Relaxed surfaces of BPt3 (Cm)

Miller indices refer to the conventional cell with roughly a = 4.8 Å, b = 8.4 Å, c = 5.4 Å, beta = 107.5°. A slab's termination, or an adsorbate's site, needn't be the most stable one. Unless it was free, the lattice is the bulk crystal's, which may come from another functional.

A (001) slab (4 B and 12 Pt atoms), relaxed in RPBE with the first 8 atoms held:
16
Lattice="4.9147 0 0 -2.4441 4.2639 0 0 0 22.5178" pbc="T T F"
Pt 4.087 1.44 5.803
Pt 1.628 2.81 5.824
Pt -0.783 4.261 5.803
B 2.465 1.407 7.266
B -0.005 2.838 7.266
Pt 4.092 1.416 8.745
Pt -0.807 4.254 8.745
Pt 1.65 2.847 8.779
Pt 3.305 0.072 11.241
Pt 0.854 1.474 11.243
Pt -1.581 2.904 11.241
B 1.633 0.028 12.738
B -0.787 1.431 12.738
Pt 3.263 0.026 14.184
Pt 0.813 1.404 14.201
Pt -1.6 2.843 14.184

A (001) slab with H added as an adsorbate (12 B, 1 H and 36 Pt atoms), relaxed in RPBE with the first 24 atoms held:
49
Lattice="-7.3588 4.2639 0 -0.0265 -8.5278 0 0 0 22.5178" pbc="T T F"
Pt -0.855 -7.088 5.803
Pt -3.313 -5.717 5.824
Pt -5.724 -4.266 5.803
Pt -0.81 -4.266 5.803
Pt -3.299 -2.824 5.803
Pt -5.757 -1.454 5.824
Pt -0.842 -1.454 5.824
Pt -3.254 -0.002 5.803
Pt -5.743 1.44 5.803
B -0.031 -5.69 7.266
B -4.921 -2.857 7.266
B -2.475 -1.426 7.266
B -7.365 1.407 7.266
B -2.45 1.407 7.266
B -4.919 2.838 7.266
Pt -0.849 -7.112 8.745
Pt -5.748 -4.274 8.745
Pt -0.833 -4.274 8.745
Pt -3.293 -2.848 8.745
Pt -3.277 -0.01 8.745
Pt -5.737 1.416 8.745
Pt -3.292 -5.681 8.779
Pt -5.736 -1.417 8.779
Pt -0.821 -1.417 8.779
Pt -6.501 -2.844 11.235
Pt -1.6 -2.825 11.237
Pt -4.029 -1.396 11.242
Pt -1.591 0.019 11.237
Pt -6.498 0.051 11.237
Pt -6.457 2.868 11.235
Pt -1.568 -5.677 11.335
Pt -4.049 -4.225 11.257
Pt -4.034 1.433 11.264
B -0.802 -7.193 12.729
B -0.823 -4.198 12.729
B -5.767 -4.271 12.756
B -3.286 -2.85 12.757
B -3.314 -0.016 12.762
B -5.715 1.404 12.757
Pt -1.741 -5.709 14.165
Pt -4.176 -4.259 14.202
Pt -6.619 -2.879 14.201
Pt -1.694 -2.858 14.206
Pt -4.126 -1.451 14.209
Pt -6.613 -0.007 14.187
Pt -1.692 -0.025 14.186
Pt -4.153 1.369 14.226
Pt -6.554 2.815 14.197
H -1.779 -5.735 15.745

A (001) slab with H added as an adsorbate (12 B, 1 H and 36 Pt atoms), relaxed in RPBE with the first 24 atoms held:
49
Lattice="-7.3588 4.2639 0 -0.0265 -8.5278 0 0 0 22.5178" pbc="T T F"
Pt -0.855 -7.088 5.803
Pt -3.313 -5.717 5.824
Pt -5.724 -4.266 5.803
Pt -0.81 -4.266 5.803
Pt -3.299 -2.824 5.803
Pt -5.757 -1.454 5.824
Pt -0.842 -1.454 5.824
Pt -3.254 -0.002 5.803
Pt -5.743 1.44 5.803
B -0.031 -5.69 7.266
B -4.921 -2.857 7.266
B -2.475 -1.426 7.266
B -7.365 1.407 7.266
B -2.45 1.407 7.266
B -4.919 2.838 7.266
Pt -0.849 -7.112 8.745
Pt -5.748 -4.274 8.745
Pt -0.833 -4.274 8.745
Pt -3.293 -2.848 8.745
Pt -3.277 -0.01 8.745
Pt -5.737 1.416 8.745
Pt -3.292 -5.681 8.779
Pt -5.736 -1.417 8.779
Pt -0.821 -1.417 8.779
Pt -1.605 -5.629 11.245
Pt -4.086 -4.192 11.245
Pt -6.541 -2.806 11.242
Pt -4.047 -1.367 11.242
Pt -6.532 0.073 11.242
Pt -4.07 1.457 11.242
Pt -1.624 -2.802 11.272
Pt -1.615 0.07 11.273
Pt -6.495 2.897 11.273
B -3.294 0.017 12.75
B -5.706 1.415 12.75
B -0.808 -7.094 12.751
B -5.753 -4.229 12.751
B -0.831 -4.246 12.752
B -3.271 -2.833 12.752
Pt -1.633 -5.688 14.195
Pt -4.123 -4.246 14.195
Pt -6.56 -2.839 14.208
Pt -4.093 -1.422 14.194
Pt -6.557 0.006 14.194
Pt -1.679 0.07 14.25
Pt -4.099 1.408 14.206
Pt -6.463 2.843 14.25
Pt -1.689 -2.915 14.269
H -0.819 -1.414 14.965

A (001) slab with S added as an adsorbate (12 B, 36 Pt and 1 S atoms), relaxed in RPBE with the first 24 atoms held:
49
Lattice="-7.3588 4.2639 0 -0.0265 -8.5278 0 0 0 22.5178" pbc="T T F"
Pt -1.633 -5.697 5.838
Pt -4.131 -4.25 5.838
Pt -6.579 -2.872 5.821
Pt -1.664 -2.872 5.821
Pt -4.077 -1.433 5.838
Pt -6.575 0.014 5.838
Pt -1.66 0.014 5.838
Pt -4.108 1.392 5.821
Pt -6.521 2.831 5.838
B -0.82 -7.112 7.286
B -5.762 -4.248 7.286
B -0.848 -4.248 7.286
B -3.264 -2.848 7.286
B -3.292 0.016 7.286
B -5.708 1.416 7.286
Pt -1.628 -5.638 8.777
Pt -4.082 -4.216 8.777
Pt -6.533 -2.794 8.779
Pt -1.619 -2.794 8.779
Pt -4.072 -1.374 8.777
Pt -6.526 0.048 8.777
Pt -1.612 0.048 8.777
Pt -4.063 1.47 8.779
Pt -6.516 2.889 8.777
Pt -3.3 -5.695 11.219
Pt -0.816 -4.267 11.233
Pt -3.296 -2.83 11.233
Pt -5.742 -1.427 11.243
Pt -0.858 -7.089 11.33
Pt -5.724 -4.269 11.33
Pt -0.833 -1.438 11.312
Pt -3.268 -0.007 11.267
Pt -5.739 1.426 11.267
B -4.885 -2.817 12.746
B -7.373 -1.375 12.746
B -2.51 1.402 12.749
B -4.894 2.783 12.749
B -0.012 -2.9 12.76
B -2.51 -1.452 12.76
Pt -0.859 -7.117 14.213
Pt -3.318 -5.727 14.185
Pt -5.748 -4.285 14.213
Pt -0.832 -4.286 14.207
Pt -3.304 -2.853 14.207
Pt -0.852 -1.471 14.248
Pt -5.743 -1.43 14.194
Pt -3.298 -0.027 14.213
Pt -5.742 1.389 14.213
S -7.383 -4.259 15.926

A (001) slab with S added as an adsorbate (12 B, 36 Pt and 1 S atoms), relaxed in RPBE with the first 24 atoms held:
49
Lattice="-7.3588 4.2639 0 -0.0265 -8.5278 0 0 0 22.5178" pbc="T T F"
Pt -0.855 -7.088 5.803
Pt -3.313 -5.717 5.824
Pt -5.724 -4.266 5.803
Pt -0.81 -4.266 5.803
Pt -3.299 -2.824 5.803
Pt -5.757 -1.454 5.824
Pt -0.842 -1.454 5.824
Pt -3.254 -0.002 5.803
Pt -5.743 1.44 5.803
B -0.031 -5.69 7.266
B -4.921 -2.857 7.266
B -2.475 -1.426 7.266
B -7.365 1.407 7.266
B -2.45 1.407 7.266
B -4.919 2.838 7.266
Pt -0.849 -7.112 8.745
Pt -5.748 -4.274 8.745
Pt -0.833 -4.274 8.745
Pt -3.293 -2.848 8.745
Pt -3.277 -0.01 8.745
Pt -5.737 1.416 8.745
Pt -3.292 -5.681 8.779
Pt -5.736 -1.417 8.779
Pt -0.821 -1.417 8.779
Pt -1.617 -5.635 11.209
Pt -4.085 -4.205 11.209
Pt -6.542 -2.808 11.233
Pt -4.062 -1.38 11.236
Pt -6.536 0.053 11.236
Pt -4.075 1.449 11.204
Pt -1.63 -2.813 11.295
Pt -1.63 0.071 11.3
Pt -6.487 2.885 11.3
B -0.804 -7.048 12.729
B -0.835 -4.282 12.736
B -5.715 -4.203 12.729
B -3.3 -2.854 12.736
B -3.329 0.027 12.728
B -5.68 1.389 12.728
Pt -1.637 -5.681 14.174
Pt -4.115 -4.245 14.174
Pt -1.654 -2.854 14.217
Pt -6.548 -2.818 14.183
Pt -4.102 -1.42 14.17
Pt -6.55 -0.001 14.17
Pt -1.644 0.028 14.191
Pt -4.095 1.414 14.181
Pt -6.517 2.851 14.191
S -0.806 -1.391 15.899
